Relaxed structures: amorphous SiO2/HfO2 with an oxide layer of 50% Al and 50% Li

Each slab has the added oxide between SiO2 below and HfO2 above. Learned potentials melted, quenched and relaxed it. DFT then relaxed only its middle, for up to 12 steps.

A slab (Al4Hf24Li4O104Si24), relaxed in r2SCAN:
160
Lattice="10.5 0 0 0 10.5 0 0 0 28" pbc="T T F"
O 6.786 10.088 5.257
O 1.712 0.873 5.386
O 9.535 0.22 5.463
O 4.285 0.281 5.451
O 4.627 8.132 5.517
O 7.779 2.079 5.817
O 3.583 2.873 5.809
O 4.343 5.45 5.764
O 2.183 6.984 5.832
Si 5.308 9.598 5.868
Si 8.001 0.454 5.995
Si 3.167 1.306 6.018
O 9.868 6.897 6.142
Si 0.483 0.132 6.197
Si 3.774 6.914 6.228
O 8.024 4.979 6.408
O 0.832 9.074 6.471
Si 4.42 4.039 6.592
Si 0.841 7.464 6.62
Si 7.532 3.424 6.74
O 5.934 3.531 6.799
Si 8.569 6.41 7.031
O 7.524 7.674 7.273
O 5.565 9.463 7.465
O 7.997 10.326 7.524
O 0.487 0.898 7.644
O 3.092 1.121 7.623
O 3.866 6.94 7.873
Si 7.041 9.083 8.027
O 8.294 2.97 8.092
O 3.903 4.361 8.106
O 1.005 6.893 8.144
O 9.058 6.115 8.541
Si 1.804 0.98 8.589
Si 3.947 5.738 8.979
Si 10.25 7.044 9.186
O 2.15 10.019 9.289
O 9.796 8.584 9.367
Si 8.382 2.045 9.468
O 7.285 9.094 9.63
O 9.107 0.596 9.817
O 6.851 1.654 9.831
O 5.328 5.755 9.779
O 1.775 2.002 9.891
O 2.708 5.683 9.982
O 4.545 0.35 10.141
Si 8.78 9.539 10.224
O 9.24 3.059 10.383
O 4.852 3.115 10.486
Si 3.187 10.02 10.536
O 0.267 6.57 10.634
Si 5.473 1.593 10.655
Si 5.558 4.573 10.853
O 7.115 4.434 11.11
Si 1.563 5.707 11.086
O 3.376 8.518 11.154
O 0.967 4.254 11.351
Si 1.863 1.821 11.573
O 2.481 0.34 11.741
Si 10.123 3.389 11.667
O 8.875 9.25 11.82
O 0.343 2.008 12.167
O 5.666 1.448 12.252
O 4.854 4.933 12.264
O 2.206 6.406 12.408
Si 2.602 8.002 12.514
O 2.811 2.671 12.6
O 1.222 8.798 12.737
O 9.26 4.203 12.765
Al 7.555 4.67 12.751
Li 6.963 0.417 13.068
Hf 4.738 3.13 13.285
O 7.002 6.176 13.499
Li 5.061 6.398 13.462
Hf 9.92 8.778 13.577
O 6.69 3.531 13.843
O 3.508 8.18 13.84
O 9.606 10.491 14.341
Li 9.82 4.082 14.537
O 3.641 4.256 14.552
O 1.88 0.824 14.658
O 8.821 7.549 14.664
O 7.154 0.599 14.927
Hf 2.355 2.738 14.944
Li 2.356 5.638 14.876
O 4.469 1.88 14.964
Si 7.663 6.471 14.964
O 8.976 2.461 15.065
Hf 2.449 9.559 15.097
O 0.96 4.215 15.239
Si 8.729 0.889 15.34
O 0.82 8.256 15.252
Al 7.535 3.425 15.362
O 8.274 5.027 15.469
O 6.565 6.974 16.034
O 4.139 9.887 16.239
Hf 5.592 0.82 16.257
O 6.828 2.673 16.779
O 8.984 0.559 16.905
O 2.334 2.901 16.937
O 2.161 6.173 16.893
O 1.838 9.599 17.057
O 6.631 9.63 17.211
Hf 0.831 4.436 17.27
Hf 0.799 7.821 17.279
Al 6.189 7.947 17.406
O 9.92 3.193 17.791
O 10.06 6.057 17.804
O 4.678 1.171 18.07
O 4.614 7.815 18.128
O 9.857 8.667 18.227
O 4.532 4.512 18.317
Hf 8.309 9.828 18.326
Hf 3.319 9.891 18.321
Hf 8.142 2.833 18.368
Hf 3.529 2.776 18.517
Hf 3.473 6.167 18.47
O 7.448 7.687 18.724
Al 8.574 6.232 18.76
O 7.637 4.701 18.896
O 2.136 7.957 18.933
O 2.309 1.002 19
O 7.483 1.055 19.036
O 2.015 4.509 18.972
O 3.348 2.773 20.58
O 8.599 2.769 20.576
O 3.349 6.272 20.579
O 8.598 6.268 20.577
O 3.348 9.77 20.579
O 8.597 9.768 20.578
O 0.82 2.769 20.776
O 6.071 2.769 20.774
O 0.82 6.271 20.774
O 6.069 6.269 20.772
O 0.82 9.771 20.775
O 6.069 9.769 20.773
Hf 1.932 1.02 21.063
Hf 7.182 1.019 21.059
Hf 1.933 4.522 21.063
Hf 7.184 4.519 21.059
Hf 1.934 8.021 21.062
Hf 7.182 8.02 21.06
Hf 4.597 2.769 22.164
Hf 9.845 2.769 22.163
Hf 4.596 6.268 22.163
Hf 9.845 6.268 22.163
Hf 4.597 9.768 22.164
Hf 9.847 9.768 22.164
O 3.299 1.022 22.537
O 8.548 1.022 22.535
O 3.299 4.526 22.539
O 8.549 4.521 22.536
O 3.299 8.022 22.538
O 8.549 8.02 22.535
O 0.491 1.018 22.587
O 5.741 1.019 22.586
O 0.49 4.519 22.585
O 5.741 4.518 22.585
O 0.491 8.02 22.587
O 5.742 8.018 22.583

A slab (Al4Hf24Li4O104Si24), relaxed in r2SCAN:
160
Lattice="10.5 0 0 0 10.5 0 0 0 28" pbc="T T F"
O 10.209 9.089 5.308
O 7.659 10.104 5.298
O 9.969 1.146 5.395
O 5.818 1.536 5.412
O 5.078 9.391 5.373
O 4.571 6.675 5.489
O 2.568 8.235 5.508
O 1.618 2.688 5.658
Si 9.177 10.267 5.828
Si 6.171 0 5.874
O 4.926 4.071 5.859
O 2.42 5.132 5.899
O 7.561 3.459 6.047
Si 4.148 8.184 5.962
Si 1.2 8.951 6.022
O 1.77 10.483 6.034
Si 0.911 1.338 6.164
Si 6.017 2.934 6.252
Si 4.015 5.354 6.277
Si 1.333 4.062 6.493
O 10.188 4.301 6.499
Si 8.727 3.839 7.137
O 0.701 8.116 7.326
O 6.209 0.022 7.504
O 9.097 10.41 7.468
O 4.386 8.223 7.585
O 0.667 1.459 7.764
O 5.759 2.565 7.823
O 4.184 5.686 7.886
O 1.819 3.884 8.014
O 8.077 5.046 7.998
O 8.884 2.545 8.11
Si 9.695 1.157 8.354
Si 5.887 1.155 8.614
Si 4.749 7.035 8.645
O 6.361 6.863 8.855
Si 0.97 7.788 8.861
O 1.712 6.363 9.046
O 4.376 0.555 9.059
Si 1.5 4.762 9.339
Si 7.196 5.473 9.27
O 1.989 9.207 9.266
O 10.119 7.771 9.745
O 6.933 1.157 9.828
O 6.198 4.311 9.799
O 10.446 4.666 9.791
Si 3.059 10.411 9.833
O 9.622 0.937 9.919
O 4.049 7.269 10.071
O 2.354 1.31 10.345
O 8.219 9.392 10.304
O 2.393 4.082 10.484
Si 8.206 0.48 10.59
O 8.176 5.675 10.616
Si 9.322 8.453 11.023
Si 2.852 2.658 11.123
O 3.694 9.669 11.142
O 4.489 2.763 11.169
Si 9.708 5.096 11.162
Si 5.689 3.848 11.291
Si 3.902 8.103 11.458
O 9.396 3.728 11.982
O 0.088 6.134 12.048
O 0.028 9.001 11.982
O 8.303 0.78 12.117
O 5.385 5.233 12.05
O 8.377 7.694 12.1
O 6.834 3.095 12.165
O 5.297 7.961 12.242
Hf 6.765 6.621 12.447
O 2.78 7.55 12.511
O 2.28 2.622 12.626
Si 8.163 3.479 13.021
Hf 0.86 7.706 13.149
Li 4.899 0.632 13.371
O 7.932 5.038 13.568
O 2.93 0.307 13.784
Al 8.041 0.633 13.769
Si 2.576 1.874 14.035
Li 4.285 7.377 13.967
O 6.53 10.334 14.049
O 8.411 2.379 14.184
O 6.643 7.139 14.379
O 4.011 2.41 14.62
O 10.2 7.145 14.718
O 9.259 10.415 14.804
O 1.265 2.029 14.989
Hf 8.431 6.365 15.058
O 4.337 8.806 15.135
O 1.393 8.874 15.055
Al 2.91 9.806 15.229
Hf 6.308 8.988 15.5
Hf 10.094 1.4 15.866
Al 10.222 8.802 15.973
O 8.364 8.204 16.122
Al 4.336 2.354 16.33
O 3.335 0.524 16.566
O 8.323 5.427 16.716
O 6.432 0.027 16.76
O 9.158 2.705 17.046
O 5.894 3.127 16.994
O 0.025 10.345 17.012
O 3.252 3.431 17.155
O 6.239 7.399 17.341
O 10.27 7.601 17.595
O 3.141 7.309 17.677
Hf 7.594 3.643 17.854
Hf 8.143 7.216 18.102
Hf 3.165 0.244 18.547
Hf 1.448 7.171 18.619
Hf 6.392 0.229 18.666
O 4.746 1.542 18.702
Hf 4.822 7.277 18.688
O 4.704 9.404 18.824
Hf 4.029 3.535 18.872
Li 1.015 3.589 18.907
O 4.777 5.332 18.956
Li 0.055 10.148 18.995
O 7.419 1.958 19.102
O 7.727 5.443 19.082
O 7.597 8.963 19.104
O 1.897 9.134 19.146
O 2.259 1.989 19.174
O 1.897 5.323 19.161
O 0.726 0.206 20.771
O 5.977 0.204 20.772
O 0.723 3.701 20.768
O 5.974 3.703 20.772
O 0.728 7.204 20.77
O 5.977 7.202 20.771
O 3.255 0.203 20.968
O 8.503 0.203 20.975
O 3.252 3.703 20.97
O 8.502 3.702 20.967
O 3.255 7.201 20.969
O 8.505 7.202 20.965
Hf 2.141 1.952 21.253
Hf 7.391 1.952 21.257
Hf 2.141 5.452 21.255
Hf 7.391 5.452 21.254
Hf 2.143 8.952 21.254
Hf 7.392 8.952 21.256
Hf 4.729 0.202 22.357
Hf 9.981 0.201 22.359
Hf 4.726 3.702 22.359
Hf 9.978 3.701 22.355
Hf 4.729 7.201 22.358
Hf 9.977 7.201 22.356
O 0.776 1.953 22.728
O 6.025 1.954 22.73
O 0.773 5.452 22.725
O 6.024 5.451 22.728
O 0.775 8.954 22.727
O 6.025 8.95 22.729
O 3.583 1.953 22.781
O 8.835 1.954 22.783
O 3.582 5.453 22.783
O 8.833 5.452 22.779
O 8.834 8.949 22.782
O 3.585 8.953 22.78

A slab (Al4Hf24Li4O104Si24), relaxed in r2SCAN:
160
Lattice="10.5 0 0 0 10.5 0 0 0 29" pbc="T T F"
O 7.376 3.233 5.421
O 6.539 0.26 5.829
Si 7.037 1.801 6.206
O 9.09 5.178 6.321
O 6.461 5.6 6.375
Si 7.638 4.477 6.462
O 8.537 1.467 6.734
O 4.227 7.091 6.835
O 10.352 9.984 6.791
O 5.668 2.308 6.946
O 6.605 8.215 6.894
O 0.634 2.072 7.014
O 10.481 7.232 7.049
Si 6.073 9.755 7.046
Si 5.798 6.813 7.204
O 4.453 9.65 7.183
Si 9.944 0.983 7.321
O 2.06 8.692 7.316
O 3.15 3.108 7.411
O 0.946 4.693 7.423
Si 10.15 5.696 7.447
Si 0.469 8.68 7.566
Si 3.575 8.362 7.653
Si 1.544 3.213 7.752
O 7.687 3.846 7.96
Si 4.573 2.698 8.072
O 6.627 10.364 8.461
O 5.784 6.479 8.812
O 9.738 0.863 8.921
O 9.519 5.755 8.94
O 4.537 1.378 9.028
O 5.279 3.87 8.987
O 0.088 8.867 9.149
O 3.736 7.984 9.242
O 1.504 2.949 9.34
Si 6.876 3.673 9.345
O 1.817 0.273 9.62
Si 5.978 0.838 9.593
O 6.999 2.106 9.713
Si 4.86 7.129 10.021
Si 0.216 10.356 9.978
O 1.292 5.429 10.175
Si 1.721 1.73 10.366
Si 10.174 5.561 10.401
O 3.985 5.849 10.628
O 7.083 4.534 10.672
O 5.888 0.257 11.046
O 0.351 1.324 11.149
Li 4.462 3.888 11.107
Si 2.443 6.094 11.105
O 9.558 4.304 11.219
O 2.978 2.143 11.348
O 9.921 6.918 11.256
O 2.034 7.647 11.303
O 5.4 8.017 11.265
O 0.122 9.459 11.615
Si 8.086 4.123 11.928
Si 0.525 7.908 11.901
Al 5.26 9.598 12.101
O 7.729 2.646 12.472
O 2.384 5.345 12.549
O 3.702 10.346 12.711
Li 0.391 0.633 12.812
Si 3.491 1.477 12.774
O 7.851 5.232 13.048
O 4.923 2.159 13.077
O 6.609 10.257 13.299
Al 6.595 1.645 13.366
O 0.738 7.265 13.451
O 2.192 1.742 13.781
Si 1.42 5.762 13.783
O 5.053 5.96 13.924
O 0.561 4.447 14.074
Al 6.792 6.043 14.127
O 7.101 7.767 14.31
Si 7.111 9.339 14.561
Li 1.982 0.208 14.751
O 3.967 8.094 14.933
O 7.07 2.016 15.023
Si 4.042 6.463 15.015
O 2.509 5.898 15.07
Hf 0.814 2.748 15.2
O 8.403 9.995 15.153
O 0.285 0.822 15.326
Al 7.888 3.392 15.611
O 7.002 4.953 15.552
O 5.901 9.743 15.627
Si 4.398 9.29 15.893
O 9.612 3.598 15.98
O 3.27 10.458 15.964
Li 6.947 0.713 16.489
O 4.444 5.989 16.551
Hf 9.718 10.073 16.739
O 1.677 3.167 17.004
O 8.645 8.482 17.229
O 0.99 8.705 17.319
O 7.643 3.384 17.43
O 4.492 3.602 17.438
O 4.245 8.832 17.428
Hf 6.149 4.895 17.48
O 0.885 5.673 17.461
Hf 2.802 4.959 17.58
O 8.568 0.826 17.717
Hf 9.555 4.837 17.816
Hf 2.415 10.047 17.824
O 7.895 5.931 17.888
O 0.699 0.684 18.017
O 6.068 1.158 18.595
O 3.005 1.185 18.919
Hf 1.252 2.339 18.912
O 5.508 6.056 18.913
O 2.828 6.486 18.864
Hf 8.201 7.715 18.934
Hf 7.774 2.097 18.965
Hf 4.626 2.395 19.012
Hf 0.935 7.421 18.953
Hf 4.585 7.723 19.076
O 9.865 3.345 19.221
O 9.818 6.277 19.297
O 2.74 3.766 19.378
O 6.299 3.599 19.497
O 6.38 8.662 19.461
O 9.872 8.825 19.545
O 2.698 8.925 19.489
O 1.064 2.436 21.119
O 4.558 2.436 21.118
O 8.061 2.441 21.113
O 1.059 7.687 21.116
O 4.567 7.688 21.114
O 8.058 7.689 21.116
O 1.064 4.961 21.311
O 4.561 4.963 21.307
O 8.061 4.964 21.309
O 1.06 10.212 21.316
O 4.564 10.212 21.309
O 8.062 10.217 21.3
Hf 2.812 3.847 21.603
Hf 6.31 3.848 21.598
Hf 9.811 3.85 21.599
Hf 2.811 9.099 21.599
Hf 6.314 9.096 21.598
Hf 9.809 9.099 21.599
Hf 1.061 1.185 22.703
Hf 4.563 1.181 22.7
Hf 8.061 1.183 22.695
Hf 1.062 6.433 22.699
Hf 4.563 6.433 22.698
Hf 8.06 6.433 22.7
O 2.813 0.034 23.126
O 6.316 0.032 23.123
O 9.806 0.035 23.126
O 2.811 2.475 23.077
O 6.31 2.474 23.069
O 9.81 2.476 23.07
O 2.813 5.285 23.127
O 6.31 5.282 23.126
O 9.811 5.285 23.125
O 2.812 7.726 23.068
O 6.311 7.725 23.074
O 9.806 7.726 23.071

A slab (Al4Hf24Li4O104Si24), relaxed in r2SCAN:
160
Lattice="10.5 0 0 0 10.5 0 0 0 28" pbc="T T F"
O 6.931 1.698 5.279
O 6.355 4.455 5.508
O 7.755 9.486 5.503
O 8.863 3.273 5.628
O 6.727 7.056 5.778
Si 7.271 3.165 5.923
O 9.401 7.14 5.866
Si 6.895 0.259 6.081
O 0.881 2.665 6.116
O 5.298 10.439 6.083
O 4.234 6.1 6.193
Si 8.002 7.991 6.165
Si 5.842 5.8 6.324
O 1.516 6.285 6.332
O 3.029 1.208 6.701
O 3.01 3.944 6.723
Si 10.006 3.238 6.765
Si 2.876 5.554 6.917
Si 10.464 6.344 6.872
Si 2.219 2.569 7.035
O 10.113 4.796 7.211
Si 4.367 0.51 7.286
O 7.133 3.147 7.536
O 7.339 0.576 7.639
O 8.03 8.326 7.749
O 6.109 5.636 7.911
O 9.803 2.257 8.084
O 5.075 1.674 8.189
O 4.183 9.731 8.248
O 10.271 7.116 8.296
Si 6.678 1.872 8.406
O 2.779 5.827 8.516
O 1.797 2.549 8.615
Si 8.895 7.682 8.954
Si 0.363 2.667 9.291
Si 6.432 6.049 9.413
O 8.052 6.276 9.424
Li 1.981 7.149 9.387
O 2.456 0.355 9.686
Si 3.789 10 9.793
O 7.249 1.926 9.935
O 0.278 4.135 9.998
O 5.841 7.469 9.973
O 5.594 4.947 10.347
O 8.659 8.504 10.277
O 0.395 9.586 10.331
O 3.54 8.552 10.511
O 0.366 1.672 10.557
O 4.784 0.331 10.758
Si 1.297 0.359 10.776
O 2.765 4.617 11.14
Si 1.152 4.766 11.192
Si 4.871 7.858 11.192
Si 9.566 9.385 11.222
O 0.701 6.349 11.328
Si 7.814 1.532 11.414
Si 4.36 4.984 11.438
O 8.786 0.243 11.463
O 4.327 6.547 11.968
O 8.606 2.815 12.078
O 5.58 8.922 12.205
Si 5.338 0.063 12.277
O 1.802 0.158 12.257
O 6.613 1.061 12.383
O 10.032 8.539 12.529
O 0.629 3.961 12.62
O 4.743 3.977 12.632
Si 0.093 7.039 12.73
Si 9.836 2.864 13.162
O 9.493 6.051 13.378
O 4.46 0.42 13.549
O 10.216 1.387 13.553
Al 1.189 0.506 13.845
O 1.265 6.728 13.838
Li 8.036 5.134 14.03
Al 5.597 4.034 14.124
Li 2.616 3.486 14.224
Li 2.798 7.953 14.19
Al 0.326 5.129 14.251
O 5.946 5.778 14.341
O 9.582 3.77 14.508
O 2.16 1.74 14.581
O 7.109 3.54 14.812
O 1.349 9.512 14.799
Al 3.78 1.248 14.881
O 4.69 8.169 14.889
Si 6.017 7.241 14.987
O 7.49 7.917 14.981
O 4.465 3 15.106
O 1.46 4.494 15.421
O 3.687 0.188 16.326
Hf 8.048 3.073 16.482
Hf 0.849 8.765 16.495
O 9.826 1.962 16.637
O 9.905 7.255 16.631
O 9.566 9.802 16.577
O 5.943 7.069 16.68
O 6.365 1.829 16.773
O 2.678 7.712 16.772
O 6.353 9.612 16.841
Hf 0.872 3.345 16.932
Hf 8.079 8.508 16.85
Hf 4.492 8.847 16.903
O 2.805 2.616 17.141
Hf 4.825 3.215 17.125
O 9.419 4.444 17.239
O 6.652 4.304 17.502
O 4.229 5.013 17.871
O 1.239 10.155 17.918
Hf 9.757 0.682 18.221
Hf 2.85 0.884 18.231
O 1.232 4.941 18.179
Hf 9.934 6.072 18.245
Hf 6.4 0.541 18.334
Hf 6.065 5.995 18.309
Hf 2.706 6.336 18.278
O 7.987 7.023 18.521
O 8.112 9.902 18.583
O 4.465 10.076 18.589
O 8.101 2.002 18.674
O 0.932 2.053 18.755
O 4.665 2.102 18.78
O 0.977 7.413 18.777
O 4.501 7.404 18.751
O 2.779 0.928 20.396
O 6.282 0.928 20.395
O 9.778 0.922 20.393
O 2.774 6.177 20.393
O 6.28 6.179 20.391
O 9.783 6.172 20.391
O 9.779 3.448 20.587
O 2.78 3.453 20.584
O 6.279 3.454 20.582
O 2.78 8.703 20.585
O 6.279 8.705 20.582
O 9.781 8.699 20.584
Hf 1.03 2.334 20.876
Hf 4.529 2.337 20.877
Hf 8.028 2.335 20.878
Hf 1.029 7.583 20.877
Hf 4.528 7.589 20.874
Hf 8.029 7.586 20.872
Hf 2.779 4.921 21.975
Hf 6.28 4.922 21.973
Hf 9.78 4.92 21.976
Hf 2.78 10.17 21.977
Hf 6.28 10.171 21.976
Hf 9.78 10.168 21.976
O 1.027 0.96 22.348
O 4.53 0.962 22.347
O 4.528 6.213 22.343
O 8.029 6.213 22.344
O 8.03 0.962 22.352
O 1.031 3.769 22.402
O 4.53 3.772 22.402
O 8.027 3.772 22.402
O 1.027 6.21 22.352
O 1.03 9.019 22.404
O 4.531 9.02 22.404
O 8.028 9.02 22.399

A slab (Al4Hf24Li4O104Si24), relaxed in r2SCAN:
160
Lattice="10.5 0 0 0 10.5 0 0 0 28" pbc="T T F"
O 0.493 5.216 5.329
O 2.573 7.153 5.517
O 10.473 7.84 5.772
O 10.097 2.412 5.933
Si 1.056 6.641 5.955
O 5.292 7.533 6.037
O 3.752 9.564 6.069
O 7.954 8.522 6.182
Si 0.107 3.94 6.321
O 7.368 5.939 6.397
Si 3.743 7.962 6.369
O 5.491 1.182 6.536
Si 6.806 7.455 6.653
Si 9.496 8.738 6.724
O 10.063 10.273 6.659
O 2.925 1.389 6.808
Si 4.159 0.345 6.961
Si 9.605 1.288 7.041
O 1.523 3.655 7.025
O 8.011 1.134 7.069
O 6.892 3.44 7.189
O 9.396 4.462 7.259
Si 7.82 4.749 7.422
Si 6.64 1.864 7.467
O 1.114 6.364 7.547
Si 2.595 2.684 7.699
O 3.295 7.754 7.934
O 3.906 3.559 8.018
O 6.683 7.696 8.264
O 9.544 8.254 8.286
O 10.08 1.79 8.535
O 5.128 5.672 8.486
O 4.412 10.347 8.498
Si 2.109 6.927 8.679
O 7.615 5.301 8.941
O 6.284 1.548 9.032
O 2.072 2.208 9.135
Si 4.027 4.717 9.139
Si 6.416 6.373 9.149
O 2.709 5.635 9.424
O 1.288 7.955 9.612
Si 5.475 0.272 9.709
Li 2.827 0.47 9.673
Si 10.166 8.083 9.761
Si 0.524 1.957 9.905
Li 8.186 0.34 10.192
O 6.607 9.841 10.247
O 1.252 0.543 10.536
O 4.372 4.118 10.617
O 9.727 9.384 10.61
O 0.531 3.415 10.654
O 6.283 6.755 10.681
O 9.68 6.859 10.706
O 4.301 0.548 10.834
O 9.62 1.355 11.068
Si 10.494 0.054 11.456
Li 6.474 9.232 11.934
Si 3.892 4.588 12.119
Si 0.806 3.924 12.156
Si 6.091 6.257 12.217
O 2.308 4.495 12.277
Si 10.174 6.734 12.266
Si 3.999 0.149 12.426
O 4.466 6.08 12.391
O 1.082 7.51 12.464
O 3.065 9.294 12.501
O 6.808 4.871 12.553
O 10.301 5.154 12.566
O 0.513 10.023 12.879
O 6.567 7.59 13.029
O 5.473 10.45 13.037
O 3.201 1.325 13.116
Si 1.65 8.862 13.203
O 7.919 9.805 13.232
O 0.467 2.831 13.281
O 4.539 3.665 13.315
O 9.11 7.31 13.348
O 7.676 2.357 13.655
Al 6.339 3.664 13.833
Si 7.862 8.297 13.787
Al 6.83 0.682 13.957
Al 3.843 2.319 14.368
Hf 9.425 3.075 14.474
O 5.564 2.032 14.82
O 1.735 8.611 14.781
Li 8.374 6.015 15.035
O 6.751 4.766 15.147
O 7.697 8.018 15.359
O 7.122 0.162 15.601
O 2.659 2.385 15.595
O 9.46 4.59 15.687
O 9.888 2.099 16.051
Hf 1.334 8.798 16.719
O 10.441 10.214 16.706
Hf 1.325 1.66 16.821
O 5.03 10.354 16.85
Hf 6.217 1.617 16.881
O 5.018 3.471 16.902
Hf 6.689 9.042 16.881
O 2.436 10.462 16.876
O 0.546 6.849 16.971
O 5.715 6.978 16.955
Hf 6.47 4.96 17.065
O 1.066 3.712 17.192
O 7.571 3.084 17.33
Hf 9.487 3.646 17.639
Al 1.332 5.375 17.569
O 8.268 5.504 17.862
O 7.452 0.335 17.977
O 2.986 5.402 18.039
O 2.902 8.356 18.021
O 8.232 8.47 18.033
Hf 3.808 3.436 18.441
Hf 4.332 7.014 18.405
Hf 9.502 7.007 18.415
Hf 3.808 10.414 18.365
Hf 9.32 10.408 18.364
O 2.646 1.808 18.483
O 10.261 1.743 18.631
O 5.172 1.701 18.777
O 0.117 5.237 18.877
O 5.351 5.157 18.886
O 0.155 8.749 18.855
O 5.346 8.787 18.863
O 4.129 3.477 20.499
O 9.381 3.471 20.489
O 4.128 6.973 20.5
O 9.378 6.97 20.49
O 4.129 10.473 20.497
O 9.38 10.47 20.493
O 1.41 3.468 20.693
O 6.659 3.469 20.685
O 1.409 6.971 20.695
O 6.656 6.967 20.691
O 1.409 10.469 20.697
O 6.659 10.469 20.683
Hf 0.296 1.719 20.978
Hf 5.544 1.719 20.975
Hf 0.297 5.219 20.975
Hf 5.542 5.217 20.982
Hf 0.295 8.719 20.978
Hf 5.544 8.719 20.977
Hf 2.882 3.469 22.086
Hf 8.132 3.467 22.074
Hf 2.882 6.969 22.087
Hf 8.133 6.966 22.076
Hf 2.883 10.469 22.085
Hf 8.13 10.467 22.075
O 9.427 1.722 22.449
O 9.428 5.217 22.446
O 9.428 8.716 22.449
O 1.737 1.719 22.51
O 4.179 1.722 22.451
O 6.986 1.717 22.498
O 1.736 5.22 22.506
O 4.179 5.22 22.461
O 6.987 5.215 22.504
O 1.738 8.72 22.509
O 4.181 8.722 22.456
O 6.987 8.72 22.499

A slab (Al4Hf24Li4O104Si24), relaxed in r2SCAN:
160
Lattice="10.5 0 0 0 10.5 0 0 0 28" pbc="T T F"
O 1.396 0.926 5.251
O 4.021 1.155 5.293
O 2.792 8.955 5.298
O 6.609 2.054 5.446
O 0.823 3.657 5.556
Si 2.76 0.124 5.711
O 9.337 1.757 5.698
O 4.261 6.503 5.748
O 4.731 3.863 5.821
Si 0.438 2.083 5.941
Si 5.057 2.26 5.979
O 1.676 6.366 6.146
Si 2.963 7.455 6.129
O 9.622 5.495 6.358
Si 7.914 2.068 6.452
Si 0.707 5.04 6.495
Si 5.08 5.308 6.546
O 6.716 5.609 6.559
Si 8.201 5.135 7.128
O 8.079 3.522 7.156
O 2.84 0.066 7.33
O 0.707 1.94 7.523
O 7.493 1.018 7.642
O 5.08 1.998 7.592
O 3.342 8.028 7.606
O 5.368 9.921 7.905
O 1.086 4.467 8.007
O 4.499 5.243 8.075
Si 3.788 9.513 8.099
Si 6.01 0.874 8.321
O 8.447 5.785 8.585
Si 0.792 3.009 8.726
O 9.833 3.015 9.471
O 9.015 8.3 9.526
Si 4.505 5.772 9.609
O 3.53 9.462 9.699
O 1.878 2.553 9.823
Si 9.061 6.688 9.768
O 9.274 0.428 9.881
O 5.996 0.983 9.934
O 2.939 5.978 9.901
O 0.939 9.443 9.916
O 0.134 6.358 10.001
O 5.427 7.101 10.17
Si 9.883 9.468 10.286
O 5.508 4.808 10.531
Si 9.372 1.9 10.558
Si 1.598 6.399 10.744
Li 5.05 8.911 10.845
O 7.981 6.302 10.945
Si 2.361 9.371 10.901
O 7.936 2.22 11.229
Si 6.377 6.08 11.173
Si 1.65 1.916 11.312
Si 6.68 1.197 11.399
O 1.905 7.827 11.403
O 2.131 0.419 11.468
O 0.046 1.911 11.692
O 1.429 5.239 11.822
O 9.616 9.276 11.901
O 7.16 10.225 11.929
O 3.688 9.248 12.128
O 2.396 2.836 12.381
O 5.639 1.782 12.483
O 6.194 6.254 12.747
Si 8.375 9.637 12.905
Si 2.088 4.309 12.965
O 3.473 4.949 13.482
O 7.853 8.385 13.741
Si 3.571 9.473 13.722
O 8.889 0.309 13.912
Li 0.494 0.761 13.925
Si 5.267 1.45 14.042
O 0.876 4.282 14.028
Al 7.244 6.796 14.065
O 4.899 10.35 14.186
O 2.288 10.319 14.294
O 3.473 8.066 14.529
O 4.009 2.26 14.624
O 8.598 5.763 14.564
O 6.518 1.805 15.014
Hf 3.961 6.081 14.982
Hf 0.048 5.692 15.092
Al 8.125 1.126 15.279
Li 7.939 4.174 15.334
O 5.939 6.757 15.311
O 1.076 1.868 15.469
O 2.024 6.276 15.479
O 8.908 2.633 15.623
O 10.479 7.67 15.684
Hf 2.846 1.15 15.822
Al 10.437 2.735 16.41
Hf 2.074 8.144 16.454
O 4.25 4.723 16.628
O 8.124 10.367 16.575
O 0.101 4.524 16.736
O 3.329 9.798 16.733
O 3.99 7.299 16.959
Al 5.752 7.425 16.958
Hf 9.295 8.6 17.01
O 0.585 9.619 17.049
O 7.256 4.622 17.096
O 4.543 1.592 17.224
Hf 5.642 3.27 17.297
O 7.412 7.836 17.268
O 2.199 1.412 17.935
O 10.031 1.989 17.96
Li 8.515 3.15 17.964
O 1.851 6.881 18.094
O 7.051 2.053 18.162
O 9.507 6.945 18.246
Hf 3.793 5.703 18.423
Hf 3.78 0.182 18.498
Hf 7.372 0.209 18.478
Hf 7.673 5.959 18.514
Hf 0.573 0.438 18.567
Hf 0.467 5.471 18.57
O 5.702 6.59 18.555
O 9.156 9.735 18.942
O 5.648 9.791 18.899
O 5.254 4.112 19.002
O 2.184 4.473 19.022
O 9.124 4.533 19.087
O 2.171 9.625 19.137
O 0.389 0.35 20.662
O 3.899 0.35 20.664
O 7.388 0.35 20.665
O 0.393 5.601 20.662
O 3.897 5.599 20.663
O 7.391 5.6 20.663
O 0.393 3.07 20.851
O 3.895 3.069 20.853
O 7.397 3.07 20.855
O 0.389 8.321 20.865
O 3.892 8.32 20.862
O 7.387 8.319 20.864
Hf 2.145 4.184 21.14
Hf 5.645 4.187 21.14
Hf 9.144 4.185 21.142
Hf 2.14 9.432 21.146
Hf 9.137 9.433 21.149
Hf 5.64 9.437 21.152
Hf 0.391 1.597 22.245
Hf 3.893 1.598 22.247
Hf 7.393 1.599 22.249
Hf 0.39 6.844 22.252
Hf 3.891 6.845 22.252
Hf 7.387 6.844 22.253
O 2.141 0.298 22.618
O 5.641 0.302 22.628
O 9.138 0.299 22.621
O 2.14 5.545 22.618
O 5.642 5.547 22.622
O 9.141 5.547 22.62
O 2.142 2.74 22.665
O 5.643 2.744 22.666
O 9.146 2.742 22.671
O 2.141 7.988 22.674
O 5.638 7.991 22.68
O 9.137 7.988 22.676
